Relaxed structures: Im-3m Mo(110) on Fm-3m ThN(110)

8 cells of Mo(110) on 3 of ThN(110), with [001] along [1-1-2]; the film is strained by +0.4% and +0.4% in the plane and −0.2% along its normal. The learned potential PET-MAD placed the film on the substrate, for up to three pairs of terminations. DFT then relaxed up to 6 Å on each side of the interface, with the rest of the substrate held and the rest of the film rigid, and the same atoms of each slab alone.

The slab of Fm-3m ThN(110) alone (21 N and 21 Th atoms), relaxed in r2SCAN+rVV10:
42
Lattice="3.649 5.1604 0 -7.298 5.1604 0 0 0 24" pbc="T T F"
Th -3.646 5.15 6.669
Th 0.003 5.15 6.669
Th -3.646 10.31 6.669
N 0.005 2.569 6.915
N -3.644 7.73 6.915
N 0.005 7.73 6.915
N -5.47 5.153 8.249
N -1.821 5.153 8.249
N 1.828 5.153 8.249
Th -1.82 2.569 8.359
Th -5.469 7.729 8.359
Th -1.82 7.729 8.359
N -3.645 2.581 10.245
N 0.004 2.581 10.245
Th -3.65 5.156 10.223
Th -0.001 5.156 10.223
N -3.645 7.742 10.245
Th -3.65 10.316 10.223
Th -1.825 2.58 11.984
Th 1.825 2.58 11.984
N -5.473 5.16 11.984
N -1.825 5.161 11.984
N 1.825 5.16 11.984
Th -1.825 7.741 11.984
N -3.65 2.593 13.825
N -0.001 2.593 13.825
Th -3.649 5.155 13.803
Th 0 5.155 13.803
N -3.65 7.753 13.825
Th -3.649 10.316 13.803
Th -1.827 2.599 15.626
Th 1.822 2.599 15.626
Th -1.827 7.759 15.626
N -5.467 5.166 15.822
N -1.818 5.166 15.822
N 1.831 5.166 15.822
N -0.009 2.287 17.145
N -3.658 7.448 17.145
N -0.009 7.448 17.145
Th -0.004 0.114 17.491
Th -3.653 5.274 17.491
Th -0.004 5.274 17.491

The strained slab of Im-3m Mo(110) alone (48 Mo atoms), relaxed in r2SCAN+rVV10:
48
Lattice="3.649 5.1604 0 -7.298 5.1604 0 0 0 24" pbc="T T F"
Mo -2.731 2.6 6.553
Mo 0.006 2.601 6.552
Mo -6.38 5.181 6.552
Mo -3.643 5.181 6.553
Mo -0.907 5.181 6.553
Mo 1.831 5.181 6.552
Mo -4.556 7.761 6.552
Mo -1.819 7.762 6.553
Mo -0.906 1.311 8.665
Mo -4.555 3.891 8.665
Mo -1.818 3.89 8.665
Mo 0.918 3.891 8.665
Mo -5.468 6.471 8.665
Mo -2.731 6.471 8.665
Mo 0.006 6.471 8.665
Mo -3.643 9.051 8.665
Mo -2.732 2.6 10.889
Mo 0.006 2.601 10.888
Mo -6.38 5.18 10.889
Mo -3.643 5.181 10.889
Mo -0.907 5.18 10.889
Mo 1.831 5.181 10.889
Mo -4.556 7.76 10.889
Mo -1.818 7.762 10.888
Mo -0.906 1.31 13.103
Mo -4.555 3.891 13.103
Mo -1.819 3.891 13.103
Mo 0.918 3.891 13.103
Mo -5.468 6.471 13.103
Mo -2.731 6.471 13.103
Mo 0.006 6.471 13.103
Mo -3.643 9.051 13.103
Mo -2.731 2.6 15.324
Mo 0.006 2.6 15.324
Mo -6.38 5.181 15.324
Mo -3.643 5.181 15.324
Mo -0.906 5.181 15.324
Mo 1.83 5.181 15.324
Mo -4.555 7.761 15.324
Mo -1.819 7.761 15.324
Mo -0.907 1.313 17.433
Mo -4.556 3.893 17.433
Mo -1.819 3.893 17.433
Mo 0.917 3.893 17.433
Mo -5.468 6.474 17.433
Mo -2.732 6.474 17.433
Mo 0.005 6.474 17.433
Mo -3.644 9.054 17.433
